Relaxed point defects in In3Ga3Ag2O12Au4 (C2/m)

Each is one defect in a periodic cell, named by the atoms that it adds and removes. Nearby atoms may have rearranged, and its site needn't be the most stable one. Unless it was free, the lattice is the bulk crystal's, which may come from another functional.

O in place of one Ag atom (Ag7Au16Ga12In12O49, charge -1), loosely relaxed in r2SCAN:
96
Lattice="5.4451 -9.4231 -0.0024 5.4451 9.4231 -0.0024 -0.0054 0 12.4883" pbc="T T T"
In 5.442 -6.242 0.019
In 8.169 -1.53 0.02
In 2.707 1.554 0.04
In 5.438 3.172 0.004
In 2.713 -1.52 0.119
In 0.024 0.02 0.056
O 4.507 -4.662 1.085
O 1.788 0.038 1.136
O 7.235 0.046 1.086
O 4.511 4.736 1.086
O 4.528 -7.796 1.182
O 7.261 -6.257 1.175
O 7.252 -3.112 1.152
O 9.974 -1.58 1.172
O 4.623 -1.548 1.162
O 4.561 1.603 1.157
O 7.274 3.168 1.153
O 7.223 6.26 1.172
Au 4.541 -7.807 3.229
Ag 4.552 -4.738 3.206
Au 7.275 -3.117 3.208
Au 9.962 -1.59 3.22
Au 4.878 -1.513 3.214
Ag 7.289 0.086 3.214
Au 4.557 1.619 3.206
Au 1.814 3.141 3.223
Au 7.281 3.16 3.209
Ag 4.51 4.646 3.226
Au 7.05 6.102 3.235
O 2.892 -1.755 3.618
O 4.806 -1.557 5.247
O 4.574 1.633 5.249
O 4.532 -7.801 5.274
O 4.508 -4.714 5.333
O 7.286 -3.125 5.265
O 9.948 -1.606 5.26
O 1.698 0.09 5.327
O 1.816 3.132 5.268
O 7.275 3.128 5.266
O 7.131 6.183 5.282
O 7.259 0.032 5.354
O 4.48 4.702 5.379
Ga 2.746 -1.49 5.664
Ga 5.436 -6.256 6.238
Ga 8.177 -1.539 6.24
Ga 2.691 1.512 6.218
Ga 8.183 1.561 6.244
Ga 2.713 -4.697 6.273
Ga 5.458 -3.162 6.264
Ga 0.018 -0.011 6.258
Ga 5.477 0.029 6.269
Ga 5.426 3.164 6.251
Ga 2.709 4.692 6.251
Ga 5.406 6.257 6.303
O 3.68 -0.017 7.035
O 6.375 -4.706 7.14
O 3.627 -3.104 7.128
O 9.113 0.016 7.145
O 6.307 -7.779 7.241
O 9.027 -3.133 7.23
O 6.39 -1.588 7.239
O 6.349 1.61 7.218
O 3.59 3.083 7.225
O 9.047 3.135 7.219
O 6.357 4.67 7.175
O 6.236 7.808 7.211
Au 3.595 -3.06 9.208
Ag 3.582 -0.05 9.204
Au 6.321 -7.792 9.289
Ag 6.342 -4.701 9.264
Au 9.039 -3.123 9.278
Au 6.372 -1.568 9.274
Ag 9.121 0.009 9.282
Au 6.343 1.61 9.267
Au 3.599 3.095 9.28
Au 9.059 3.15 9.269
Ag 6.34 4.705 9.274
Au 6.323 7.837 9.258
O 6.325 -7.799 11.34
O 3.622 -6.261 11.324
O 3.593 -3.057 11.309
O 9.044 -3.107 11.329
O 0.909 -1.567 11.335
O 6.367 -1.556 11.317
O 6.356 1.623 11.317
O 3.605 3.121 11.338
O 6.357 -4.692 11.38
O 3.634 0.002 11.374
O 9.114 0.022 11.411
O 6.349 4.721 11.375
In 2.716 -4.67 12.448
In 5.43 -3.121 12.442
In 5.44 0.033 12.437
In 8.155 -4.701 12.479
In 8.173 1.591 12.481
In 5.431 6.299 12.461

O in place of one Ga atom (Ag8Au16Ga11In12O49, charge -1), loosely relaxed in r2SCAN:
96
Lattice="5.4451 -9.4231 -0.0024 5.4451 9.4231 -0.0024 -0.0054 0 12.4883" pbc="T T T"
In 5.459 -3.147 0.036
In 2.744 4.712 0.02
O 4.557 -7.841 1.133
O 4.54 -4.728 1.109
O 1.846 -3.128 1.137
O 4.55 -1.571 1.14
O 1.818 -0.004 1.066
O 7.258 -0.002 1.074
O 4.556 1.59 1.131
O 7.272 3.125 1.125
O 4.556 4.709 1.071
O 4.558 7.836 1.137
O 7.29 -3.117 1.157
O 1.824 3.128 1.155
Au 1.827 -3.116 3.203
Au 7.272 -3.128 3.216
Au 4.538 -1.559 3.191
Ag 1.784 -0.001 3.177
Ag 7.249 -0.024 3.214
Au 9.934 1.478 3.194
Au 4.56 1.589 3.198
Au 1.892 3.125 3.224
Au 7.247 3.105 3.18
Ag 4.577 4.701 3.191
Au 4.529 7.79 3.204
Ag 4.535 -4.788 3.252
O 1.79 -3.102 5.242
O 4.52 -1.536 5.229
O 9.82 1.284 5.179
O 4.563 1.578 5.239
O 2.076 3.113 5.227
O 7.226 3.081 5.206
O 4.509 7.756 5.247
O 4.354 -4.467 5.293
O 7.247 -3.151 5.259
O 1.772 -0.052 5.267
O 7.189 -0.045 5.342
O 4.55 4.703 5.306
Ga 5.329 -3.116 6.146
Ga 2.776 4.643 6.134
Ga 8.15 -1.57 6.234
Ga 2.667 -1.544 6.221
Ga 5.409 0.014 6.216
Ga 10.861 0.022 6.217
Ga 2.63 1.544 6.235
Ga 8.195 1.516 6.201
Ga 5.451 3.137 6.22
Ga 8.194 4.651 6.244
Ga 5.449 6.243 6.208
O 3.642 -0.013 7.111
O 6.357 4.708 7.108
O 6.482 -4.448 7.214
O 9.052 -3.152 7.193
O 3.568 -3.055 7.25
O 6.292 -1.596 7.205
O 9.059 -0.08 7.172
O 6.256 1.55 7.205
O 3.634 3.117 7.231
O 6.307 7.769 7.193
O 1.032 1.234 7.285
O 8.672 3.05 7.265
O 5.708 -5.562 7.673
Au 6.305 -1.536 9.25
Ag 3.614 0.012 9.227
Au 6.304 1.554 9.238
Au 8.906 3.076 9.243
Ag 6.385 4.729 9.226
Au 3.661 6.297 9.243
Au 6.329 7.802 9.235
Ag 6.557 -4.353 9.345
Au 3.606 -3.081 9.274
Ag 9.1 -0.007 9.256
Au 0.936 1.454 9.26
Au 3.626 3.124 9.26
O 6.353 -7.827 11.316
O 3.639 -6.296 11.303
O 3.656 -3.134 11.327
O 0.913 -1.582 11.301
O 6.349 -1.585 11.31
O 6.36 1.573 11.294
O 3.627 3.139 11.315
O 3.64 6.289 11.31
O 6.385 -4.695 11.404
O 3.657 0.007 11.356
O 9.1 -0.005 11.363
O 6.392 4.715 11.358
In 5.46 3.148 12.443
In 5.45 -6.276 12.469
In 2.742 -4.718 12.479
In 2.731 -1.561 12.451
In 8.178 -1.564 12.461
In 0.009 0.003 12.469
In 5.452 0.006 12.468
In 2.726 1.568 12.469
In 8.181 1.563 12.465
In 5.465 6.277 12.464

O in place of one Ga atom (Ag8Au16Ga11In12O49, charge -3), loosely relaxed in r2SCAN:
96
Lattice="5.4451 -9.4231 -0.0024 5.4451 9.4231 -0.0024 -0.0054 0 12.4883" pbc="T T T"
In 5.431 -3.164 0.027
In 2.723 4.69 0.005
In 8.161 4.686 -0.002
In 5.433 -6.297 0.061
O 4.5 -4.726 1.136
O 7.273 -3.13 1.121
O 4.528 -1.583 1.133
O 1.796 -0.031 1.082
O 7.235 -0.033 1.061
O 4.545 1.563 1.126
O 7.248 3.102 1.128
O 4.531 4.692 1.068
O 7.256 6.278 1.133
O 4.528 7.807 1.119
O 9.969 1.547 1.153
O 1.827 3.103 1.167
Au 1.823 -3.12 3.206
Au 7.288 -3.068 3.166
Au 4.533 -1.562 3.191
Ag 1.802 -0.009 3.191
Ag 7.249 0.014 3.204
Au 9.947 1.5 3.219
Au 4.565 1.582 3.199
Au 1.906 3.111 3.232
Au 7.248 3.117 3.186
Ag 4.56 4.709 3.194
Au 4.551 7.811 3.193
Ag 4.53 -4.759 3.264
O 1.809 -3.074 5.242
O 7.313 -3.012 5.178
O 4.543 -1.52 5.229
O 9.864 1.364 5.201
O 4.578 1.611 5.239
O 2.103 3.139 5.219
O 7.238 3.126 5.21
O 4.561 7.821 5.239
O 4.374 -4.447 5.288
O 1.796 -0.019 5.272
O 7.216 0.029 5.329
O 4.55 4.742 5.306
Ga 5.395 -3.111 6.148
Ga 2.764 4.706 6.14
Ga 5.441 -9.369 6.22
Ga 2.701 -1.516 6.219
Ga 8.174 -1.517 6.214
Ga 5.438 0.043 6.216
Ga 8.215 1.573 6.216
Ga 5.461 3.171 6.22
Ga 5.462 6.28 6.212
Ga 2.777 -4.737 6.264
Ga 2.648 1.586 6.256
O 6.616 -4.276 7.123
O 3.672 0.015 7.097
O 6.369 4.744 7.098
O 9.098 -3.081 7.171
O 3.593 -3.03 7.239
O 6.329 -1.54 7.177
O 9.084 -0.038 7.158
O 6.279 1.591 7.194
O 3.661 3.145 7.22
O 6.337 7.79 7.187
O 1.063 1.224 7.312
O 8.678 3.096 7.283
O 5.973 -5.542 7.515
Au 9.061 -3.143 9.216
Au 6.327 -1.608 9.224
Ag 3.638 0 9.223
Ag 9.08 -0.023 9.25
Au 6.302 1.571 9.233
Ag 6.359 4.724 9.222
Au 6.331 7.792 9.233
Au 3.623 -3.092 9.271
Au 0.948 1.408 9.295
Au 3.618 3.135 9.255
Au 8.917 3.074 9.272
Ag 6.131 -5.119 9.474
O 3.62 -3.155 11.342
O 9.054 -3.166 11.29
O 6.32 -1.617 11.298
O 6.337 1.561 11.302
O 3.605 3.11 11.326
O 6.329 7.82 11.31
O 6.323 -7.853 11.368
O 3.63 -0.018 11.369
O 9.084 -0.019 11.369
O 9.07 3.105 11.354
O 6.367 4.691 11.364
O 6.349 -4.721 11.475
In 8.152 -1.586 12.426
In 5.436 -0.018 12.447
In 5.437 3.126 12.448
In 5.435 6.251 12.447
In 2.703 -1.58 12.457
In 2.708 1.539 12.481
In 8.152 1.536 12.469
In 5.431 9.4 12.483

O in place of one Ga atom (Ag8Au16Ga11In12O49, charge -2, atomic moments summing to 0.9 μB), loosely relaxed in r2SCAN:
96
Lattice="5.4451 -9.4231 -0.0024 5.4451 9.4231 -0.0024 -0.0054 0 12.4883" pbc="T T T"
In 2.713 1.538 0.004
In 8.161 4.685 0.002
In 5.431 9.396 0.008
In 5.43 -6.301 0.072
O 4.506 -4.722 1.126
O 7.261 -3.149 1.112
O 4.531 -1.598 1.122
O 1.795 -0.032 1.085
O 7.231 -0.04 1.066
O 4.546 1.559 1.128
O 7.246 3.102 1.131
O 4.516 4.688 1.055
O 7.252 6.277 1.131
O 4.523 7.8 1.127
O 9.969 1.546 1.162
O 1.825 3.111 1.163
Au 1.825 -3.108 3.206
Au 7.277 -3.096 3.169
Au 4.535 -1.557 3.182
Ag 1.8 0.004 3.2
Ag 7.251 0.003 3.21
Au 9.95 1.505 3.23
Au 4.567 1.586 3.204
Au 1.907 3.128 3.234
Au 7.255 3.122 3.191
Ag 4.569 4.707 3.181
Au 4.544 7.807 3.2
Ag 4.533 -4.739 3.264
O 1.818 -3.06 5.248
O 7.3 -3.045 5.201
O 4.537 -1.499 5.224
O 9.872 1.37 5.214
O 4.582 1.62 5.248
O 7.256 3.131 5.219
O 2.101 3.16 5.229
O 4.557 7.821 5.249
O 4.389 -4.439 5.303
O 1.798 0.005 5.29
O 7.221 0.023 5.338
O 4.578 4.747 5.299
Ga 5.382 -3.076 6.139
Ga 2.806 4.717 6.128
Ga 5.442 -9.362 6.228
Ga 2.701 -1.5 6.223
Ga 8.178 -1.516 6.214
Ga 5.442 0.051 6.214
Ga 8.222 1.575 6.22
Ga 5.477 3.178 6.221
Ga 5.475 6.288 6.209
Ga 2.777 -4.729 6.263
Ga 2.663 1.599 6.253
O 6.595 -4.319 7.148
O 3.679 0.026 7.114
O 6.376 4.754 7.108
O 9.09 -3.092 7.172
O 3.595 -3.018 7.244
O 6.328 -1.559 7.179
O 9.086 -0.035 7.172
O 6.29 1.594 7.201
O 3.665 3.158 7.227
O 6.338 7.808 7.196
O 1.069 1.247 7.331
O 8.694 3.104 7.297
O 5.936 -5.567 7.425
Au 9.055 -3.142 9.216
Au 6.327 -1.615 9.225
Ag 3.663 0.011 9.229
Au 6.31 1.568 9.238
Ag 6.34 4.737 9.226
Au 6.333 7.812 9.239
Au 3.619 -3.088 9.269
Ag 9.065 -0.035 9.26
Au 0.96 1.395 9.309
Au 3.623 3.138 9.255
Au 8.893 3.078 9.285
Ag 6.082 -5.228 9.4
O 3.612 -3.158 11.327
O 9.051 -3.162 11.281
O 6.324 -1.62 11.289
O 6.339 1.556 11.302
O 3.601 3.1 11.314
O 9.068 3.101 11.35
O 6.328 7.826 11.307
O 6.323 -7.857 11.362
O 6.337 -4.751 11.408
O 3.627 -0.015 11.36
O 9.083 -0.02 11.372
O 6.367 4.69 11.361
In 8.15 -1.591 12.437
In 5.434 3.125 12.448
In 5.43 6.25 12.449
In 5.426 -3.175 12.483
In 2.704 -1.581 12.459
In 5.433 -0.026 12.451
In 8.152 1.532 12.483
In 2.708 4.686 12.465

O in place of one Au atom (Ag8Au15Ga12In12O49, charge -1), loosely relaxed in r2SCAN:
96
Lattice="5.4451 -9.4231 -0.0024 5.4451 9.4231 -0.0024 -0.0054 0 12.4883" pbc="T T T"
In 5.495 -6.276 0.028
In 2.729 -1.553 0.032
In 0.02 -0.005 0.016
In 2.726 1.566 0.006
In 2.717 4.668 0.027
O 4.534 -4.701 1.087
O 1.804 -0.014 1.113
O 7.261 -0.008 1.072
O 1.843 3.1 1.092
O 7.284 3.12 1.141
O 4.546 4.708 1.085
O 1.831 -3.145 1.155
O 7.274 -3.128 1.154
O 4.567 -1.59 1.153
O 4.586 1.579 1.153
O 9.976 1.576 1.157
O 4.555 7.826 1.153
Ag 1.807 0.897 3.148
Ag 4.564 -4.708 3.208
Au 1.822 -3.13 3.203
Au 7.273 -3.14 3.203
Au 4.542 -1.599 3.202
Ag 7.245 -0.05 3.198
Au 4.596 1.595 3.203
Au 9.933 1.61 3.205
Au 7.271 3.116 3.197
Ag 4.458 4.687 3.206
Au 4.566 7.823 3.203
O 1.837 3.08 3.82
O 4.52 -7.824 5.267
O 1.812 -3.127 5.258
O 7.262 -3.13 5.262
O 4.537 -1.612 5.258
O 1.772 -0.004 5.344
O 7.216 -0.018 5.345
O 4.551 1.582 5.264
O 1.815 3.099 5.323
O 7.257 3.103 5.26
O 4.539 7.813 5.259
O 4.488 -4.723 5.351
O 4.488 4.706 5.351
Ga 8.165 -4.698 6.244
Ga 5.426 -3.175 6.228
Ga 8.159 -1.558 6.227
Ga 2.698 -1.55 6.204
Ga 5.435 -0.019 6.227
Ga 8.148 1.534 6.229
Ga 5.428 3.151 6.223
Ga 8.145 4.706 6.226
Ga 5.432 6.253 6.227
Ga 5.445 9.414 6.211
Ga 5.397 -6.27 6.252
Ga 2.718 1.498 6.252
O 6.371 -4.724 7.128
O 3.664 -0.024 7.137
O 9.1 -0.012 7.119
O 6.366 4.7 7.123
O 6.312 -7.826 7.208
O 3.595 -3.121 7.204
O 9.047 -3.116 7.214
O 6.326 -1.616 7.202
O 6.328 1.583 7.203
O 3.599 3.095 7.201
O 9.031 3.108 7.214
O 6.321 7.806 7.205
Au 6.326 -7.852 9.26
Ag 6.36 -4.719 9.255
Au 3.61 -3.118 9.264
Au 9.057 -3.137 9.275
Au 6.342 -1.596 9.258
Ag 3.634 -0.011 9.275
Ag 9.099 -0.017 9.256
Au 6.351 1.578 9.258
Au 3.637 3.104 9.255
Au 9.068 3.12 9.274
Ag 6.363 4.701 9.257
Au 6.343 7.817 9.266
O 6.332 -7.869 11.294
O 3.657 -6.298 11.325
O 3.621 -3.111 11.319
O 6.355 -1.579 11.307
O 6.365 1.578 11.306
O 3.662 3.119 11.291
O 3.619 6.265 11.328
O 6.354 7.827 11.321
O 6.366 -4.694 11.354
O 3.651 -0.001 11.393
O 9.11 -0.02 11.376
O 6.392 4.705 11.372
In 2.743 -4.717 12.478
In 5.456 -3.154 12.467
In 8.176 -1.576 12.477
In 5.453 -0.001 12.478
In 8.184 1.553 12.464
In 5.455 3.147 12.475
In 5.451 6.261 12.475

O in place of one In atom (Ag8Au16Ga12In11O49, charge -1, atomic moments summing to 1.8 μB), loosely relaxed in r2SCAN:
96
Lattice="5.4451 -9.4231 -0.0024 5.4451 9.4231 -0.0024 -0.0054 0 12.4883" pbc="T T T"
In 5.441 -9.288 -0.001
In 2.655 1.633 -0.002
In 8.266 1.628 0
In 5.405 -3.124 0.154
In 2.736 4.696 0.162
O 1.844 -3.104 1.145
O 1.803 0.021 1.091
O 7.251 0.031 1.067
O 4.542 1.619 1.141
O 4.594 4.744 1.129
O 4.553 7.865 1.143
O 4.487 -4.614 1.188
O 7.267 -3.105 1.18
O 4.521 -1.492 1.192
O 9.962 1.557 1.201
O 7.267 3.151 1.152
O 1.927 3.151 1.251
Ag 4.521 -4.721 3.229
Au 1.838 -3.115 3.197
Au 7.269 -3.121 3.242
Au 4.539 -1.558 3.237
Ag 1.789 0.013 3.203
Ag 7.26 0.005 3.195
Au 9.976 1.548 3.195
Au 4.559 1.595 3.195
Au 1.871 3.125 3.24
Au 7.265 3.118 3.199
Ag 4.571 4.708 3.242
Au 4.547 7.812 3.198
O 4.542 -7.858 5.261
O 4.506 -4.726 5.348
O 1.829 -3.14 5.267
O 7.271 -3.13 5.297
O 4.554 -1.616 5.293
O 1.788 -0.038 5.341
O 4.544 1.576 5.268
O 1.832 3.1 5.292
O 7.253 3.091 5.261
O 4.545 7.79 5.271
O 7.218 -0.033 5.35
O 4.5 4.694 5.375
Ga 5.439 -6.29 6.212
Ga 2.717 -1.576 6.246
Ga 2.72 1.522 6.229
Ga 8.163 1.521 6.215
Ga 5.439 3.137 6.25
Ga 8.158 4.686 6.227
Ga 5.437 9.395 6.215
Ga 5.439 -3.183 6.263
Ga 8.163 -1.574 6.258
Ga 5.44 -0.023 6.253
Ga 2.719 4.686 6.266
Ga 5.443 6.238 6.256
O 6.371 -4.737 7.134
O 3.652 -0.019 7.143
O 9.1 -0.027 7.127
O 6.384 4.688 7.14
O 6.331 -7.858 7.168
O 3.61 -3.14 7.223
O 9.053 -3.138 7.244
O 6.333 -1.621 7.246
O 6.331 1.57 7.214
O 3.615 3.089 7.231
O 9.052 3.087 7.169
O 6.333 7.8 7.213
Au 0.934 1.508 9.213
Au 8.988 3.111 9.213
Ag 6.253 -4.891 9.264
Au 9.016 -3.164 9.308
Au 3.631 -3.118 9.286
Au 6.325 -1.653 9.308
Ag 3.644 0.014 9.279
Ag 9.082 -0.008 9.255
Au 6.333 1.575 9.273
Au 3.608 3.145 9.293
Ag 6.361 4.73 9.279
Au 6.327 7.829 9.275
O 0.997 1.466 11.187
O 8.917 3.162 11.191
O 3.665 -3.095 11.333
O 6.366 1.594 11.314
O 3.605 3.2 11.342
O 6.317 7.872 11.319
O 6.261 -4.863 11.423
O 8.995 -3.183 11.365
O 6.323 -1.66 11.364
O 3.655 0.042 11.391
O 9.083 0.004 11.356
O 6.386 4.753 11.393
O 5.621 -5.916 12.047
In 2.799 -4.728 12.481
In 2.705 -1.525 12.462
In 8.176 -1.531 12.478
In 5.451 0.041 12.475
In 5.462 3.169 12.464
In 5.455 6.308 12.481

O in place of one In atom (Ag8Au16Ga12In11O49, charge -3), loosely relaxed in r2SCAN:
96
Lattice="5.4451 -9.4231 -0.0024 5.4451 9.4231 -0.0024 -0.0054 0 12.4883" pbc="T T T"
In 2.845 -4.748 -0.001
In 8.074 -4.748 -0.003
In 2.726 -1.539 0.013
In 8.172 -1.537 0.015
In 2.62 1.652 0.009
In 5.453 3.173 0.005
O 4.807 -7.355 0.698
O 7.23 0.065 1.031
O 1.82 -3.125 1.147
O 4.565 -1.558 1.143
O 1.773 0.009 1.098
O 4.531 1.597 1.144
O 4.501 4.737 1.072
O 4.586 7.84 1.11
O 4.461 -4.541 1.221
O 7.285 -3.079 1.182
O 7.273 3.12 1.153
O 1.946 3.165 1.265
O 9.651 1.002 1.603
Ag 4.548 -4.722 3.229
Au 1.836 -3.119 3.184
Au 7.272 -3.098 3.214
Au 4.556 -1.577 3.182
Ag 1.777 0.022 3.2
Ag 7.199 0.015 3.164
Au 4.547 1.6 3.185
Au 1.861 3.139 3.237
Au 7.278 3.12 3.19
Ag 4.511 4.723 3.182
Au 4.571 7.791 3.164
Au 9.902 1.425 3.469
O 1.843 -3.113 5.254
O 7.282 -3.112 5.281
O 4.566 -1.59 5.253
O 1.798 -0.009 5.343
O 7.24 0.005 5.341
O 4.559 1.601 5.258
O 1.844 3.136 5.303
O 7.269 3.119 5.258
O 4.514 4.72 5.333
O 4.562 7.819 5.258
O 4.574 -7.804 5.443
O 4.535 -4.702 5.351
Ga 2.728 -4.701 6.221
Ga 5.452 -3.152 6.242
Ga 8.176 -1.554 6.231
Ga 2.74 -1.544 6.222
Ga 5.454 0.002 6.224
Ga 2.74 1.555 6.234
Ga 5.454 3.171 6.222
Ga 5.451 6.264 6.222
Ga 5.47 -6.235 6.284
Ga 0.023 -0.01 6.279
Ga 8.161 1.556 6.272
Ga 2.739 4.713 6.254
O 3.68 0.003 7.124
O 9.099 -0.033 7.142
O 6.385 4.726 7.12
O 6.394 -4.694 7.155
O 3.621 -3.095 7.194
O 9.072 -3.119 7.209
O 6.341 -1.59 7.207
O 0.947 1.595 7.189
O 6.342 1.599 7.197
O 3.65 3.122 7.207
O 9.041 3.159 7.178
O 6.349 7.82 7.198
Au 0.994 1.547 9.227
Au 8.99 3.19 9.218
Ag 6.355 -4.719 9.288
Au 3.623 -3.083 9.268
Au 9.056 -3.12 9.282
Au 6.341 -1.587 9.282
Ag 3.639 0.014 9.292
Ag 9.097 0.003 9.266
Au 6.329 1.599 9.265
Au 3.649 3.143 9.278
Ag 6.362 4.724 9.287
Au 6.351 7.819 9.269
O 1.018 1.504 11.177
O 8.942 3.201 11.173
O 6.395 -4.648 11.319
O 3.614 -3.069 11.305
O 9.057 -3.12 11.322
O 6.337 -1.58 11.325
O 6.335 1.603 11.3
O 3.659 3.153 11.312
O 6.346 7.846 11.308
O 3.626 0.045 11.412
O 9.082 -0.011 11.361
O 6.405 4.728 11.408
In 5.469 -9.297 12.387
In 8.246 1.65 12.38
In 5.448 -3.246 12.479
In 5.433 0.021 12.457
In 5.447 6.275 12.461

O in place of one In atom (Ag8Au16Ga12In11O49, charge -2, atomic moments summing to 0.9 μB), loosely relaxed in r2SCAN:
96
Lattice="5.4451 -9.4231 -0.0024 5.4451 9.4231 -0.0024 -0.0054 0 12.4883" pbc="T T T"
In 5.425 -9.308 0.014
In 5.449 0.047 -0.001
In 2.619 1.643 0
In 5.462 3.166 0.001
In 5.457 6.29 0.01
In 8.133 -4.759 0.135
In 5.382 -3.133 0.127
O 1.79 0.013 1.109
O 7.257 0.03 1.07
O 4.56 4.739 1.128
O 4.487 -4.611 1.176
O 1.841 -3.12 1.153
O 7.252 -3.117 1.172
O 4.516 -1.494 1.19
O 9.953 1.541 1.217
O 4.537 1.608 1.155
O 7.262 3.141 1.166
O 4.538 7.851 1.158
O 2.006 3.123 1.342
Ag 4.528 -4.754 3.211
Au 1.83 -3.128 3.198
Au 7.261 -3.131 3.227
Au 4.529 -1.559 3.23
Ag 1.782 0.008 3.216
Ag 7.255 0.006 3.191
Au 9.965 1.531 3.204
Au 4.557 1.582 3.206
Au 7.256 3.11 3.204
Ag 4.552 4.697 3.237
Au 4.535 7.802 3.207
Au 1.905 3.092 3.302
O 4.489 -4.735 5.333
O 1.815 -3.146 5.271
O 7.267 -3.132 5.286
O 4.542 -1.616 5.288
O 4.539 1.566 5.286
O 9.979 1.553 5.269
O 1.828 3.08 5.339
O 7.242 3.086 5.269
O 4.536 7.784 5.281
O 1.781 -0.047 5.357
O 7.213 -0.034 5.35
O 4.492 4.685 5.377
Ga 5.419 -6.306 6.215
Ga 5.424 -3.184 6.224
Ga 8.154 1.517 6.225
Ga 8.151 4.679 6.226
Ga 5.431 9.387 6.232
Ga 2.707 -1.584 6.253
Ga 8.154 -1.578 6.259
Ga 5.434 -0.025 6.256
Ga 2.711 1.511 6.265
Ga 5.434 3.129 6.26
Ga 2.717 4.679 6.266
Ga 5.433 6.229 6.261
O 6.35 -4.741 7.093
O 9.088 -0.035 7.132
O 6.376 4.682 7.145
O 6.314 -7.871 7.182
O 3.604 -3.145 7.21
O 9.039 -3.148 7.245
O 6.323 -1.624 7.235
O 3.647 -0.031 7.155
O 6.33 1.562 7.22
O 3.616 3.086 7.245
O 9.049 3.086 7.169
O 6.323 7.787 7.224
Ag 6.242 -4.748 9.175
Au 0.912 1.486 9.228
Au 8.995 3.109 9.227
Au 9.028 -3.164 9.317
Au 3.608 -3.11 9.277
Au 6.315 -1.615 9.305
Ag 3.627 0.009 9.301
Ag 9.081 -0.007 9.264
Au 6.327 1.568 9.285
Au 3.606 3.134 9.306
Ag 6.368 4.699 9.296
Au 6.314 7.803 9.292
O 6.39 -4.426 11.192
O 0.977 1.406 11.2
O 8.919 3.14 11.205
O 3.623 -3.075 11.32
O 6.352 1.594 11.323
O 3.62 3.184 11.348
O 6.306 7.854 11.334
O 9.029 -3.177 11.371
O 6.308 -1.604 11.358
O 3.638 0.049 11.412
O 9.074 -0.017 11.361
O 6.386 4.739 11.409
O 6.173 -5.724 11.806
In 2.822 -4.756 12.465
In 2.69 -1.528 12.476
In 8.16 -1.549 12.475
In 8.266 1.63 12.473

Ag in place of one O atom (Ag9Au16Ga12In12O47, charge +1), loosely relaxed in r2SCAN:
96
Lattice="5.4451 -9.4231 -0.0024 5.4451 9.4231 -0.0024 -0.0054 0 12.4883" pbc="T T T"
In 5.448 -0.039 0.007
In 8.107 -4.814 0.433
O 1.808 -0.047 1.004
O 4.536 -4.758 1.096
O 4.515 -1.616 1.141
O 7.259 -0.009 1.072
O 4.455 1.549 1.089
O 9.98 1.531 1.117
O 7.269 3.072 1.142
O 7.267 6.243 1.134
O 4.549 7.811 1.141
O 7.212 -2.985 1.224
O 4.623 4.684 1.169
Ag 1.633 1.834 2.135
Au 7.49 -5.39 3.159
Ag 4.565 -4.699 3.213
Au 4.544 -1.585 3.191
Ag 1.844 -0.552 3.233
Ag 7.216 0.11 3.19
Au 4.474 1.607 3.158
Au 9.936 1.581 3.183
Au 7.277 3.116 3.194
Au 7.308 6.158 3.19
Au 4.547 7.842 3.194
Au 7.228 -2.801 3.265
Ag 4.725 4.772 3.276
O 4.536 -7.783 5.226
O 1.839 -3.113 5.244
O 4.548 -1.553 5.238
O 4.533 1.665 5.214
O 7.272 3.158 5.245
O 4.543 7.852 5.25
O 7.278 -6.211 5.311
O 4.527 -4.658 5.336
O 7.261 -3.002 5.299
O 1.77 0.03 5.31
O 7.22 0.057 5.322
O 4.503 4.768 5.381
Ga 5.439 -9.382 6.193
Ga 5.475 -6.198 6.213
Ga 2.733 -4.675 6.231
Ga 2.718 -1.504 6.222
Ga 5.437 0.06 6.207
Ga 2.709 1.622 6.177
Ga 8.165 1.601 6.215
Ga 8.161 -4.676 6.311
Ga 5.442 -3.104 6.268
Ga 8.162 -1.495 6.264
Ga 5.442 3.208 6.251
Ga 5.438 6.298 6.264
O 9.104 0.047 7.097
O 3.648 0.062 7.07
O 6.398 4.748 7.13
O 6.325 -7.801 7.158
O 3.626 -6.268 7.187
O 6.369 -4.627 7.18
O 3.612 -3.063 7.196
O 6.318 -1.515 7.213
O 6.33 1.643 7.188
O 3.641 3.15 7.239
O 6.339 7.855 7.181
O 9.055 -3.069 7.263
Au 6.31 -7.827 9.199
Au 3.628 -3.134 9.247
Ag 3.658 -0.024 9.18
Ag 9.076 -0.009 9.217
Au 6.318 1.6 9.243
Au 9.071 3.134 9.239
Au 6.336 7.82 9.23
Ag 6.405 -4.689 9.349
Au 9.031 -3.158 9.345
Au 6.323 -1.563 9.26
Au 3.617 3.19 9.298
Ag 6.377 4.702 9.256
O 6.297 -7.877 11.258
O 3.648 -3.205 11.299
O 6.327 -1.612 11.308
O 3.682 -0.118 11.293
O 9.075 -0.036 11.33
O 6.308 1.551 11.297
O 9.093 3.099 11.3
O 6.339 7.785 11.282
O 8.994 -3.267 11.42
O 3.587 3.224 11.368
O 6.375 4.665 11.372
O 6.476 -4.777 11.518
In 2.752 1.503 12.165
In 2.722 -1.643 12.423
In 8.165 -1.596 12.429
In 8.147 1.531 12.416
In 5.417 6.224 12.443
In 5.42 9.359 12.42
In 5.444 -6.319 12.468
In 5.452 -3.184 12.471
In 5.431 3.12 12.474
In 8.166 4.662 12.477
